Relaxed point defects in BaCu2Se2 (I4/mmm)

Each is one defect in a periodic cell, named by the atoms that it adds and removes. Nearby atoms may have rearranged, and its site needn't be the most stable one. Unless it was free, the lattice is the bulk crystal's, which may come from another functional.

One Se vacancy (Ba12Cu24Se23, charge +2), relaxed in r2SCAN:
59
Lattice="8.077 -8.077 0 10.0963 2.0193 -6.5933 10.0963 2.0193 6.5933" pbc="T T T"
Se 16.147 -4.034 -4.78
Se 12.116 0.001 -4.762
Cu 15.607 -6.043 -3.599
Cu 18.158 -3.492 -3.605
Cu 10.102 -0.521 -3.6
Cu 12.638 2.02 -3.602
Cu 12.386 -6.004 -3.296
Cu 14.12 -3.977 -3.253
Cu 22.195 -4.002 -3.273
Cu 10.097 -3.83 -3.286
Cu 8.057 -2.025 -3.256
Cu 16.094 -2.003 -3.252
Cu 18.112 -0.264 -3.297
Cu 15.967 1.995 -3.277
Cu 12.18 -2.028 -3.245
Cu 14.14 -0.066 -3.243
Cu 6.019 -0.043 -3.248
Se 10.18 -6.022 -1.937
Se 18.143 1.938 -1.931
Se 6.079 -2.037 -1.775
Se 22.23 -2.038 -1.775
Se 14.262 -6.057 -1.665
Se 18.173 -2.148 -1.672
Se 14.144 -2.028 -1.731
Se 10.12 -1.904 -1.683
Se 14.027 2.002 -1.69
Ba 8.087 -4.058 -0.146
Ba 24.252 -4.06 -0.147
Ba 4.025 0.002 -0.149
Ba 20.196 0.004 -0.148
Ba 12.102 -4.051 0.012
Ba 0.011 -0.012 0.001
Ba 16.156 0.026 0.014
Ba 16.076 -3.969 0.188
Ba 20.278 -3.954 0.208
Ba 7.997 -0.091 0.21
Ba 12.189 -0.066 0.181
Se 18.161 -6.044 1.649
Se 10.073 -6.066 1.829
Se 6.008 -2.05 1.849
Se 18.178 2.037 1.843
Se 14.083 -6.072 1.864
Se 10.065 -2.05 1.873
Se 14.121 -2.003 1.891
Se 18.18 -1.968 1.854
Se 22.239 -1.974 1.854
Se 14.164 2.045 1.872
Cu 12.032 2.011 3.25
Cu 16.165 -6.133 3.254
Cu 10.146 -4.014 3.335
Cu 14.141 -4.032 3.316
Cu 18.246 -4.037 3.258
Cu 12.09 -2.084 3.314
Cu 16.15 -2.029 3.322
Cu 14.19 0.022 3.335
Cu 10.107 0.082 3.251
Se 16.214 -4.1 4.699
Se 12.101 0.012 4.715
Ba 14.146 -2.027 6.585

One Ba vacancy (Ba11Cu24Se24, charge -2), loosely relaxed in r2SCAN:
59
Lattice="8.077 -8.077 0 10.0963 2.0193 -6.5933 10.0963 2.0193 6.5933" pbc="T T T"
Se 16.117 -3.999 -4.725
Se 12.102 0.015 -4.711
Cu 12.182 -6.009 -3.31
Cu 16.204 -6.034 -3.281
Cu 14.09 -4.056 -3.284
Cu 18.134 -4.054 -3.281
Cu 22.189 -4.038 -3.277
Cu 8.1 -2.024 -3.279
Cu 12.166 -2.018 -3.288
Cu 16.181 -1.958 -3.289
Cu 10.06 -0.025 -3.258
Cu 14.13 -0.017 -3.295
Cu 18.094 -0.028 -3.3
Cu 12.146 2.056 -3.252
Se 10.133 -6.06 -1.882
Se 18.188 2.004 -1.872
Se 14.139 -6.084 -1.796
Se 6.064 -2.058 -1.79
Se 10.103 -2.054 -1.791
Se 14.16 -2.029 -1.781
Se 18.217 -2.013 -1.805
Se 22.251 -2.024 -1.773
Se 10.115 2.014 -1.792
Se 14.18 2.019 -1.793
Ba 8.078 -4.318 -0.017
Ba 12.104 -4.072 0
Ba 16.158 -4.042 -0.007
Ba 20.271 -3.951 -0.006
Ba 24.515 -4.04 -0.015
Ba 8.01 -0.08 -0.003
Ba 3.75 0.011 0.01
Ba 12.116 0.004 0
Ba 16.167 0.024 -0.005
Ba 24.228 -0.006 -0.002
Ba 20.205 0.268 0.012
Se 14.093 -6.056 1.789
Se 18.159 -6.052 1.787
Se 6.022 -2.016 1.767
Se 10.058 -2.03 1.799
Se 14.114 -2.014 1.772
Se 18.168 -1.986 1.783
Se 22.212 -1.981 1.784
Se 14.14 2.046 1.789
Se 10.085 -6.045 1.862
Se 18.139 2.021 1.875
Cu 16.128 -6.102 3.243
Cu 10.178 -4.016 3.293
Cu 14.141 -4.02 3.291
Cu 18.212 -4.01 3.251
Cu 12.095 -2.089 3.28
Cu 16.105 -2.025 3.283
Cu 20.174 -2.019 3.269
Cu 6.08 0 3.271
Cu 10.142 0.015 3.273
Cu 14.188 0.017 3.274
Cu 12.075 1.996 3.272
Cu 16.094 1.973 3.306
Se 16.17 -4.059 4.703
Se 12.159 -0.043 4.715

One Cu vacancy (Ba12Cu23Se24, charge -1), relaxed in r2SCAN:
59
Lattice="8.077 -8.077 0 10.0963 2.0193 -6.5933 10.0963 2.0193 6.5933" pbc="T T T"
Ba 14.14 -2.047 -6.563
Ba 18.175 -6.033 -6.486
Se 12.096 -0.011 -4.785
Se 16.105 -4.028 -4.731
Cu 12.126 -6.05 -3.304
Cu 16.191 -6.04 -3.298
Cu 14.067 -4.069 -3.317
Cu 8.11 -2.047 -3.299
Cu 12.135 -2.018 -3.298
Cu 16.184 -1.995 -3.3
Cu 10.065 -0.079 -3.289
Cu 14.091 -0.023 -3.303
Cu 18.137 0.017 -3.293
Cu 12.141 2.052 -3.301
Se 18.196 -1.994 -1.857
Se 10.118 1.96 -1.865
Se 10.099 -6.088 -1.803
Se 14.125 -6.083 -1.822
Se 10.105 -2.092 -1.804
Se 6.074 -2.042 -1.81
Se 14.135 -2.034 -1.82
Se 22.266 -2.025 -1.825
Se 14.186 2.001 -1.833
Se 18.223 2.052 -1.8
Ba 16.193 -4.043 -0.121
Ba 20.171 -4.044 -0.115
Ba 12.113 -4.068 0.032
Ba 24.242 -4.015 0.037
Ba 4.032 0.019 0.021
Ba 8.102 0 -0.041
Ba 12.103 0.005 -0.04
Ba 16.17 -0.015 -0.033
Ba 20.181 -0.012 -0.04
Ba 8.083 -4.064 0.107
Se 10.13 -6.049 1.83
Se 14.177 -6.033 1.803
Se 18.172 -6.031 1.78
Se 6.037 -1.986 1.814
Se 10.091 -1.983 1.822
Se 14.128 -2.001 1.797
Se 18.137 -2.034 1.787
Se 22.143 -2.023 1.806
Se 14.102 2.027 1.79
Se 18.139 1.999 1.824
Cu 12.123 -6.078 3.279
Cu 16.179 -6.05 3.294
Cu 10.135 -4.038 3.292
Cu 14.218 -4.005 3.286
Cu 18.188 -4.023 3.294
Cu 20.111 -2.086 3.293
Cu 12.105 -2.033 3.294
Cu 16.117 -2.038 3.294
Cu 6.151 0.039 3.295
Cu 10.156 0.05 3.295
Cu 14.161 0.028 3.294
Cu 12.073 2.006 3.295
Cu 16.086 1.991 3.29
Se 16.192 -4.04 4.803
Se 12.143 -0.007 4.79

One interstitial Se atom (Ba12Cu24Se25, charge -2), loosely relaxed in r2SCAN:
61
Lattice="8.077 -8.077 0 10.0963 2.0193 -6.5933 10.0963 2.0193 6.5933" pbc="T T T"
Se 12.244 0.076 -4.916
Se 16.1 -4.153 -4.78
Cu 18.134 -4.311 -3.415
Cu 15.934 -2.116 -3.421
Cu 16.297 -6.192 -3.297
Cu 14.058 -3.979 -3.285
Cu 12.18 -1.83 -3.291
Cu 10.337 -0.035 -3.298
Cu 14.092 -0.011 -3.293
Cu 12.185 1.951 -3.302
Cu 12.082 -5.658 -3.045
Cu 6.496 -0.088 -3.045
Se 18.201 -2.05 -2.253
Se 14.18 -6.086 -1.907
Se 22.322 -2.076 -1.783
Se 10.172 -2.032 -1.809
Se 14.105 -2.042 -1.765
Se 10.155 1.913 -1.775
Se 14.182 1.982 -1.796
Se 18.206 2.043 -1.762
Se 9.979 -5.951 -1.661
Se 6.255 -2.221 -1.684
Ba 20.043 -3.889 -0.57
Ba 16.346 -0.203 -0.543
Ba 4.084 -0.046 -0.2
Ba 16.16 -4.106 0.004
Ba 12.096 -3.999 0.003
Ba 28.231 -4.033 0.007
Ba 8.191 -0.083 -0.021
Ba 24.304 -0.118 -0.017
Ba 20.258 -0.003 0.01
Ba 8.104 -4.068 0.243
Ba 23.972 -4.349 0.528
Ba 12.429 0.265 0.528
Se 14.064 -6.19 1.685
Se 18.188 -2.042 1.657
Se 17.929 -6.056 1.833
Se 14.193 -2.32 1.8
Se 10.202 -1.965 1.812
Se 22.202 -1.775 1.835
Se 18.475 1.957 1.813
Se 10.146 -6.106 1.857
Se 21.165 -5.005 1.884
Se 6.048 -2.023 1.85
Se 15.239 0.92 1.884
Cu 10.367 -3.989 3.185
Cu 8.151 -1.804 3.164
Cu 12.185 -6.128 3.273
Cu 15.967 -6.118 3.309
Cu 14.186 -4.269 3.297
Cu 18.186 -3.954 3.27
Cu 12.253 -2.155 3.291
Cu 16.257 -2.155 3.292
Cu 20.09 -2.034 3.29
Cu 18.272 -0.122 3.288
Cu 6.103 0.021 3.296
Cu 10.04 0.072 3.306
Cu 14.248 -0.454 3.545
Cu 11.73 2.047 3.538
Se 12.152 -0.05 4.679
Se 16.17 -4.122 4.798

One interstitial Se atom (Ba12Cu24Se25, charge -1, atomic moments summing to 0.7 μB), relaxed in r2SCAN:
61
Lattice="8.077 -8.077 0 10.0963 2.0193 -6.5933 10.0963 2.0193 6.5933" pbc="T T T"
Ba 18.159 -6.05 -6.574
Se 12.234 0.068 -4.895
Se 16.116 -4.13 -4.759
Cu 18.15 -4.292 -3.393
Cu 15.979 -2.065 -3.4
Cu 16.306 -6.189 -3.306
Cu 14.071 -3.972 -3.295
Cu 12.176 -1.842 -3.293
Cu 10.306 -0.054 -3.308
Cu 14.106 -0.008 -3.292
Cu 12.193 1.959 -3.297
Cu 12.071 -5.627 -3.058
Cu 6.561 -0.132 -3.05
Se 18.206 -2.051 -2.191
Se 14.171 -6.104 -1.93
Se 22.318 -2.073 -1.785
Se 10.179 -2.028 -1.793
Se 14.115 -2.038 -1.774
Se 10.158 1.91 -1.783
Se 14.186 1.982 -1.777
Se 18.205 2.04 -1.77
Se 9.986 -5.956 -1.684
Se 6.246 -2.221 -1.708
Ba 20.063 -3.903 -0.5
Ba 16.345 -0.196 -0.474
Ba 4.081 -0.042 -0.199
Ba 16.153 -4.113 -0.038
Ba 12.105 -4.026 0.008
Ba 8.169 -0.08 -0.001
Ba 24.298 -0.09 0.008
Ba 20.272 -0.006 -0.024
Ba 8.107 -4.067 0.213
Ba 24.056 -4.257 0.406
Ba 12.34 0.176 0.395
Se 14.07 -6.18 1.698
Se 18.188 -2.049 1.685
Se 17.953 -6.04 1.815
Se 14.205 -2.291 1.782
Se 6.056 -2.01 1.843
Se 10.192 -1.975 1.818
Se 22.193 -1.804 1.825
Se 18.439 1.944 1.79
Se 10.148 -6.103 1.858
Se 21.3 -5.148 1.916
Se 15.086 1.066 1.932
Cu 10.349 -3.995 3.199
Cu 8.153 -1.843 3.195
Cu 12.177 -6.13 3.285
Cu 15.98 -6.111 3.301
Cu 14.186 -4.254 3.289
Cu 18.139 -3.953 3.31
Cu 12.243 -2.163 3.279
Cu 16.241 -2.164 3.295
Cu 20.095 -2.027 3.296
Cu 18.297 -0.118 3.29
Cu 6.102 0.02 3.304
Cu 10.037 0.068 3.296
Cu 14.243 -0.504 3.533
Cu 11.668 2.071 3.526
Se 12.153 -0.032 4.665
Se 16.149 -4.129 4.821

One interstitial Cu atom (Ba12Cu25Se24, charge +1), loosely relaxed in r2SCAN:
61
Lattice="8.077 -8.077 0 10.0963 2.0193 -6.5933 10.0963 2.0193 6.5933" pbc="T T T"
Ba 14.095 -2.02 -6.558
Se 16.102 -4.045 -4.765
Se 12.067 0.012 -4.831
Cu 8.952 -1.942 -3.627
Cu 16.157 -6.053 -3.296
Cu 10.156 -4.123 -3.283
Cu 14.033 -4.07 -3.329
Cu 18.103 -4.073 -3.313
Cu 12.005 -2 -3.337
Cu 16.153 -2.03 -3.299
Cu 14.001 -0.018 -3.307
Cu 18.134 -0.005 -3.309
Cu 10.175 0.159 -3.315
Cu 12.092 2.049 -3.326
Se 14.084 -2.034 -1.862
Se 14.102 2.037 -1.859
Se 10.087 -6.057 -1.804
Se 14.097 -6.059 -1.838
Se 18.164 -6.054 -1.794
Se 18.182 -2.035 -1.831
Se 22.225 -2.02 -1.81
Se 18.186 2.057 -1.848
Se 10.161 -2.007 -1.662
Se 5.923 -1.908 -1.539
Ba 16.104 0.024 -0.276
Ba 20.209 0.043 -0.203
Ba 16.107 -4.043 -0.15
Ba 8.047 -4.014 0.012
Ba 12.1 -4.036 0.021
Ba 20.183 -4.035 -0.045
Ba 24.209 -4.048 0.015
Ba 28.246 -4.026 0.002
Ba 8.048 0.034 0.034
Ba 12.123 0.032 0.031
Ba 3.999 0.047 0.065
Se 10.044 -6.013 1.837
Se 14.12 -6.033 1.782
Se 18.131 -5.994 1.766
Se 10.077 -1.975 1.848
Se 14.121 -1.984 1.811
Se 22.153 -1.995 1.772
Se 14.089 2.043 1.781
Se 18.117 1.997 1.844
Se 6.009 -1.998 1.896
Se 18.136 -1.956 1.854
Cu 16.689 -0.368 2.935
Cu 16.069 -2.7 3.03
Cu 12.08 -6.052 3.271
Cu 16.136 -5.997 3.271
Cu 14.047 -4.121 3.287
Cu 18.225 -4.093 3.302
Cu 10.146 -3.991 3.286
Cu 22.213 -4.029 3.255
Cu 12.111 -2.027 3.287
Cu 14.188 0.047 3.278
Cu 6.08 0.09 3.296
Cu 10.139 0.098 3.26
Cu 12.058 2.039 3.26
Cu 16.053 2.029 3.285
Se 12.131 0.031 4.735
Se 16.149 -4.097 4.881

Se in place of one Ba atom (Ba11Cu24Se25, charge -2), loosely relaxed in r2SCAN:
60
Lattice="8.077 -8.077 0 10.0963 2.0193 -6.5933 10.0963 2.0193 6.5933" pbc="T T T"
Se 15.993 -3.96 -4.644
Se 12.187 -0.123 -4.598
Cu 18.033 -0.191 -3.433
Cu 16.022 1.915 -3.415
Cu 12.087 -5.989 -3.313
Cu 18.018 -4.182 -3.29
Cu 16.097 -1.93 -3.281
Cu 14.227 -0.077 -3.256
Cu 11.961 1.977 -3.286
Cu 15.985 -5.995 -3.173
Cu 13.966 -4.063 -3.238
Cu 8.224 -2.254 -3.18
Cu 12.152 -2.164 -3.212
Cu 10.136 -0.17 -3.165
Cu 5.779 0.114 -3.138
Se 18.09 1.866 -2.094
Se 10.101 -6.073 -1.854
Se 18.179 -2.063 -1.859
Se 6.161 -1.953 -1.944
Se 22.273 -1.991 -1.78
Se 10.027 1.96 -1.782
Se 14.113 2.006 -1.848
Se 14.046 -6.033 -1.7
Se 10.138 -2.114 -1.699
Se 14.149 -2.042 -1.704
Ba 24.609 -4.049 -0.159
Ba 20.276 -3.962 -0.089
Ba 16.18 0.014 -0.123
Ba 20.211 0.364 -0.101
Ba 16.173 -4.054 0.04
Ba 8.002 -0.065 0.043
Ba 12.102 0.026 -0.009
Ba 8.053 -4.429 0.091
Ba 12.082 -4.054 0.093
Ba 3.632 0.005 0.152
Se 19.685 3.532 0.34
Se 5.978 -2.072 1.632
Se 22.191 -2.011 1.739
Se 18.215 -1.938 1.689
Se 14.213 2.069 1.708
Se 14.13 -6.045 1.82
Se 18.237 -5.991 1.795
Se 10.088 -2.001 1.819
Se 14.133 -1.989 1.751
Se 18.326 2.177 1.91
Se 10.077 -6.022 1.984
Cu 18.233 -3.931 3.234
Cu 16.168 -1.975 3.213
Cu 14.207 0.022 3.242
Cu 12.207 2.041 3.23
Cu 16.222 -6.089 3.255
Cu 12.163 -6.029 3.322
Cu 14.12 -3.975 3.264
Cu 10.184 -3.937 3.337
Cu 20.228 -2.052 3.28
Cu 12.109 -2.045 3.28
Cu 10.179 0.115 3.286
Se 16.172 -3.978 4.622
Se 12.219 0 4.665
Ba 14.115 -2.036 6.538

Se in place of one Ba atom (Ba11Cu24Se25, charge -4), relaxed in r2SCAN:
60
Lattice="8.077 -8.077 0 10.0963 2.0193 -6.5933 10.0963 2.0193 6.5933" pbc="T T T"
Se 16.011 -3.916 -4.556
Se 12.15 -0.073 -4.437
Cu 18.104 -0.242 -3.452
Cu 16.23 -6.016 -3.257
Cu 18.096 -4.086 -3.245
Cu 22.328 -4.058 -3.203
Cu 13.967 -4.046 -3.228
Cu 8.081 -2.182 -3.194
Cu 12.091 -2.167 -3.16
Cu 16.123 -1.863 -3.209
Cu 9.984 -0.023 -3.197
Cu 14.235 0.009 -3.164
Cu 12.139 2.092 -3.195
Cu 20.247 -1.814 -3.138
Se 10.25 -5.999 -2.107
Se 18.1 1.848 -2.105
Se 14.127 -6.072 -1.77
Se 18.171 -2.024 -1.758
Se 6.034 -2.125 -1.738
Se 10.065 -2.085 -1.707
Se 14.139 -2.047 -1.702
Se 22.297 -2.018 -1.737
Se 10.102 2.007 -1.75
Se 14.19 2.031 -1.708
Ba 8.069 -4.842 -0.056
Ba 25.015 -4.047 -0.052
Ba 12.066 -4.088 -0.002
Ba 16.163 -4.072 0.013
Ba 20.328 -3.904 0
Ba 7.912 -0.16 0.001
Ba 12.084 0.005 -0.018
Ba 16.17 0.022 -0.003
Ba 24.227 -0.011 0.002
Se 20.186 4.023 -0.001
Ba 3.23 -0.014 0.052
Ba 20.183 0.778 0.061
Se 14.057 -6.094 1.713
Se 5.944 -2.044 1.741
Se 14.105 -2.017 1.694
Se 18.169 -1.977 1.714
Se 22.206 -1.934 1.736
Se 10.07 -2.043 1.759
Se 10.074 2.01 1.75
Se 14.115 2.005 1.765
Se 10.149 -5.915 2.099
Se 17.984 1.93 2.111
Cu 22.425 -3.996 3.118
Cu 16.115 -6.151 3.194
Cu 13.993 -4.061 3.17
Cu 18.261 -4.039 3.2
Cu 12.116 -2.185 3.203
Cu 16.134 -1.898 3.164
Cu 20.159 -1.88 3.196
Cu 5.916 -0.016 3.208
Cu 10.159 0.033 3.238
Cu 14.277 -0.037 3.23
Cu 12.04 1.932 3.259
Cu 15.889 1.962 3.469
Se 16.085 -3.99 4.435
Se 12.232 -0.151 4.567

Se in place of one Ba atom (Ba11Cu24Se25, charge -3, atomic moments summing to 0.7 μB), relaxed in r2SCAN:
60
Lattice="8.077 -8.077 0 10.0963 2.0193 -6.5933 10.0963 2.0193 6.5933" pbc="T T T"
Se 16.047 -3.958 -4.633
Se 12.15 -0.072 -4.464
Cu 18.106 -0.224 -3.429
Cu 16.164 -5.99 -3.234
Cu 14.031 -4.072 -3.239
Cu 18.074 -4.064 -3.241
Cu 22.292 -4.03 -3.206
Cu 12.106 -2.178 -3.188
Cu 8.079 -2.139 -3.218
Cu 16.155 -1.936 -3.241
Cu 20.237 -1.843 -3.153
Cu 9.984 -0.021 -3.2
Cu 14.243 0.003 -3.193
Cu 12.131 2.095 -3.198
Se 10.23 -6.027 -2.052
Se 18.121 1.859 -2.057
Se 14.114 -6.086 -1.758
Se 6.021 -2.091 -1.753
Se 18.173 -2.022 -1.755
Se 10.087 2.013 -1.765
Se 10.068 -2.094 -1.736
Se 14.156 -2.06 -1.734
Se 22.27 -1.998 -1.738
Se 14.187 2.034 -1.737
Ba 8.071 -4.697 -0.078
Ba 24.861 -4.047 -0.081
Ba 12.076 -4.081 -0.002
Ba 16.152 -4.066 0.049
Ba 20.31 -3.913 0.003
Ba 7.935 -0.143 -0.001
Ba 12.085 -0.002 -0.046
Ba 16.17 0.014 0.002
Ba 24.219 -0.011 -0.001
Se 20.178 4.026 -0.002
Ba 3.38 -0.007 0.08
Ba 20.181 0.624 0.08
Se 14.06 -6.092 1.74
Se 5.972 -2.059 1.748
Se 14.084 -2.002 1.73
Se 18.172 -1.977 1.741
Se 22.229 -1.967 1.745
Se 10.063 -2.052 1.76
Se 10.085 2.001 1.767
Se 14.127 2.02 1.755
Se 10.122 -5.933 2.056
Se 18.02 1.964 2.059
Cu 16.127 -6.176 3.198
Cu 13.987 -4.055 3.194
Cu 18.263 -4.04 3.209
Cu 22.398 -4 3.16
Cu 12.085 -2.128 3.238
Cu 16.115 -1.886 3.19
Cu 20.182 -1.937 3.206
Cu 5.953 -0.016 3.21
Cu 10.158 -0.011 3.234
Cu 14.215 0.013 3.244
Cu 12.083 1.933 3.242
Cu 15.936 1.968 3.415
Se 16.093 -3.997 4.462
Se 12.195 -0.103 4.629

Se in place of one Cu atom (Ba12Cu23Se25, charge +1), relaxed in r2SCAN:
60
Lattice="8.077 -8.077 0 10.0963 2.0193 -6.5933 10.0963 2.0193 6.5933" pbc="T T T"
Se 12.074 0.058 -4.773
Se 15.712 -3.9 -4.617
Se 18.144 -4.579 -4.273
Cu 12.103 -6.049 -3.252
Cu 16.278 -6.012 -3.261
Cu 8.138 -1.993 -3.293
Cu 12.09 -1.934 -3.29
Cu 14.078 -0.013 -3.328
Cu 18.128 -0.045 -3.335
Cu 12.055 2.128 -3.253
Cu 16.128 -1.857 -3.199
Cu 10.067 -0.112 -3.246
Cu 13.802 -4.019 -3.093
Se 18.145 1.985 -1.877
Se 10.119 -6.067 -1.766
Se 14.181 -6.098 -1.833
Se 10.1 -2.081 -1.769
Se 6.11 -2.046 -1.806
Se 14.091 -1.956 -1.764
Se 18.194 -1.976 -1.827
Se 22.28 -1.991 -1.752
Se 14.145 1.997 -1.833
Se 10.14 1.857 -1.658
Ba 16.175 -4 -0.065
Ba 4.046 0 -0.058
Ba 12.143 -3.989 -0.027
Ba 20.175 -4.012 -0.017
Ba 24.228 -4.046 0.043
Ba 8.097 -0.056 0.036
Ba 16.17 0.014 0.022
Ba 20.163 0.002 0.022
Ba 8.057 -4.083 0.085
Ba 12.136 -0.009 0.098
Se 14.192 -6.023 1.794
Se 6.016 -1.992 1.795
Se 10.09 -2.01 1.813
Se 14.163 -2.032 1.848
Se 18.149 -1.998 1.828
Se 22.134 -1.996 1.842
Se 14.122 2.055 1.843
Se 18.184 2.057 1.821
Se 10.526 -5.96 1.926
Se 18.111 -5.987 1.862
Cu 10.095 0.011 3.227
Cu 12.067 2.059 3.243
Cu 16.101 -6.057 3.331
Cu 14.223 -4.016 3.347
Cu 18.2 -3.958 3.334
Cu 12.104 -2.104 3.254
Cu 16.156 -2.048 3.323
Cu 20.133 -2.043 3.312
Cu 6.064 0.011 3.259
Cu 14.25 0.029 3.28
Cu 16.162 1.95 3.278
Cu 10.166 -3.937 3.369
Cu 12.41 -6.031 3.451
Se 12.155 -0.033 4.662
Se 16.192 -4.045 4.839
Ba 10.131 1.856 6.25
Ba 14.073 -1.929 6.543

Ba in place of one Se atom (Ba13Cu24Se23, charge +2), relaxed in r2SCAN:
60
Lattice="8.077 -8.077 0 10.0963 2.0193 -6.5933 10.0963 2.0193 6.5933" pbc="T T T"
Ba 18.151 -6.039 -6.574
Se 15.999 -3.887 -4.911
Se 12.13 -0.018 -4.814
Cu 10.044 -1.129 -3.857
Cu 13.217 2.063 -3.869
Cu 12.159 -5.886 -3.264
Cu 14.126 -3.965 -3.279
Cu 10.038 -3.664 -3.329
Cu 16.102 -2.024 -3.282
Cu 17.99 -0.027 -3.26
Cu 15.784 2.04 -3.338
Cu 20.213 -2.097 -3.226
Cu 12.253 -2.006 -3.203
Cu 14.133 -0.133 -3.208
Cu 6.124 0.001 -3.233
Cu 17.87 -4.035 -3.087
Cu 16.172 -5.634 -2.996
Ba 10.819 1.282 -2.189
Se 10.033 -5.94 -1.918
Se 18.052 2.093 -1.919
Se 14.122 -6.031 -1.804
Se 18.15 -2.001 -1.805
Se 22.235 -2.059 -1.686
Se 6.098 -2.036 -1.69
Se 14.129 -2.004 -1.667
Se 10.133 -1.883 -1.56
Se 13.989 1.993 -1.572
Ba 3.991 0.031 -0.379
Ba 20.146 0.067 -0.381
Ba 12.063 -4.067 0.034
Ba 16.121 -3.992 -0.038
Ba 16.191 0.058 0.022
Ba 8.063 -4.057 0.089
Ba 24.253 -4.014 0.097
Ba 20.278 -3.869 0.247
Ba 7.899 -0.073 0.25
Ba 12.296 -0.194 0.623
Se 18.172 -6.056 1.508
Se 14.065 -6.055 1.821
Se 18.163 -1.959 1.816
Se 9.988 -6.119 1.942
Se 5.936 -1.995 1.857
Se 22.178 -1.894 1.873
Se 18.243 2.12 1.94
Se 10.037 -2.052 1.98
Se 14.225 -2.112 1.983
Se 14.168 2.076 1.971
Cu 16.153 -5.985 3.209
Cu 18.116 -4.037 3.219
Cu 17.917 -0.013 3.236
Cu 11.911 2.149 3.247
Cu 12.134 -5.837 3.28
Cu 12.137 -2.251 3.317
Cu 14.369 -0.02 3.308
Cu 9.961 0.205 3.252
Cu 14.179 -4.129 3.399
Cu 16.24 -2.056 3.401
Se 12.076 0.041 4.567
Se 16.219 -4.099 4.777
Ba 14.083 -1.971 6.538

Ba in place of one Se atom (Ba13Cu24Se23, charge +3, atomic moments summing to 0.5 μB), loosely relaxed in r2SCAN:
60
Lattice="8.077 -8.077 0 10.0963 2.0193 -6.5933 10.0963 2.0193 6.5933" pbc="T T T"
Se 15.999 -3.885 -4.965
Se 12.13 -0.008 -4.801
Cu 10.086 -1.048 -3.858
Cu 13.167 2.054 -3.862
Cu 16.018 -5.739 -3.422
Cu 17.823 -3.908 -3.399
Cu 10.061 -3.587 -3.318
Cu 15.725 2.028 -3.322
Cu 12.377 -5.924 -3.249
Cu 14.148 -3.948 -3.226
Cu 20.182 -2.101 -3.208
Cu 12.247 -1.989 -3.151
Cu 16.046 -2.033 -3.238
Cu 18.033 -0.25 -3.25
Cu 14.082 -0.113 -3.157
Cu 6.124 0.029 -3.232
Ba 10.671 1.453 -2.225
Se 10.12 -5.918 -1.986
Se 18.038 1.995 -1.98
Se 14.317 -6.037 -1.73
Se 18.153 -2.189 -1.736
Se 22.22 -2.071 -1.669
Se 6.119 -2.022 -1.678
Se 14.143 -2.019 -1.627
Se 10.137 -1.797 -1.553
Se 13.92 1.991 -1.56
Ba 20.124 0.032 -0.373
Ba 4.011 0.07 -0.382
Ba 8.081 -4.055 -0.016
Ba 12.062 -4.059 0.034
Ba 24.259 -4.05 -0.021
Ba 16.172 0.064 0.025
Ba 16.083 -3.965 0.109
Ba 20.325 -3.854 0.395
Ba 7.898 -0.143 0.396
Ba 12.3 -0.182 0.602
Se 18.15 -6.034 1.512
Se 14.035 -6.064 1.849
Se 18.179 -1.916 1.841
Se 9.956 -6.128 1.93
Se 5.924 -2.048 1.928
Se 22.24 -1.887 1.934
Se 18.252 2.152 1.923
Se 10.047 -2.08 1.998
Se 14.208 -2.091 2.012
Se 14.188 2.073 1.991
Cu 16.141 -6.028 3.235
Cu 18.13 -4.013 3.237
Cu 12.101 -5.861 3.298
Cu 12.12 -2.257 3.341
Cu 14.383 -0.007 3.329
Cu 17.976 0.039 3.277
Cu 9.975 0.194 3.258
Cu 11.899 2.138 3.259
Cu 14.137 -4.118 3.398
Cu 16.247 -2.01 3.396
Se 12.076 0.042 4.563
Se 16.216 -4.098 4.734
Ba 14.069 -1.941 6.531
Ba 10.108 2.016 6.511

Ba in place of one Cu atom (Ba13Cu23Se24, charge +1), relaxed in r2SCAN:
60
Lattice="8.077 -8.077 0 10.0963 2.0193 -6.5933 10.0963 2.0193 6.5933" pbc="T T T"
Ba 14.124 -2.039 -6.565
Se 16.253 -4.001 -4.724
Se 12.067 0.052 -4.727
Cu 13.182 1.985 -3.892
Cu 16.201 -6.051 -3.294
Cu 12.249 -5.943 -3.308
Cu 10.12 -3.95 -3.299
Cu 14.222 -3.991 -3.275
Cu 16.166 -1.963 -3.293
Cu 12.233 -1.908 -3.282
Cu 8.155 -1.84 -3.298
Cu 6.17 0.012 -3.295
Cu 10.04 0.087 -3.307
Cu 17.901 0.118 -3.332
Cu 15.937 2.053 -3.341
Cu 14.213 -0.138 -3.235
Ba 18.932 -4.054 -3.066
Cu 20.039 -1.07 -2.817
Se 10.031 -6.116 -2.113
Se 6.104 -2.111 -1.939
Se 10.132 -2.008 -1.862
Se 14.179 -6.039 -1.85
Se 21.992 -2.143 -1.846
Se 18.076 2.045 -1.828
Se 14.183 -2.017 -1.748
Se 14.045 2.07 -1.69
Se 18.012 -1.653 -1.574
Se 9.838 1.741 -1.51
Ba 4.115 -0.097 -0.513
Ba 8.113 -4.088 -0.26
Ba 12.175 -4.015 -0.195
Ba 24.184 -4.017 0.004
Ba 12.06 -0.007 -0.004
Ba 16.148 -4.054 0.115
Ba 7.964 -0.101 0.139
Ba 16.053 0.075 0.174
Ba 20.16 0.046 0.259
Ba 20.169 -4.068 0.585
Se 10.568 -6.251 1.215
Se 10.04 -2.116 1.647
Se 14.178 -6.051 1.734
Se 5.94 -2.026 1.739
Se 18.159 2.103 1.748
Se 14.05 -2.07 1.789
Se 22.279 -1.943 1.844
Se 18.095 -1.986 1.922
Se 10 1.886 1.951
Se 14.133 2.001 1.963
Cu 12.233 -5.941 3.136
Cu 15.994 -6.067 3.34
Cu 14.025 -4.058 3.303
Cu 17.928 -4.083 3.287
Cu 15.999 -2.155 3.285
Cu 12.164 -2.104 3.306
Cu 14.073 -0.109 3.273
Cu 12.016 1.724 3.264
Cu 10.02 -0.34 3.361
Se 16.016 -4.06 4.834
Se 12.064 -0.161 4.805
Ba 10.113 1.984 6.382
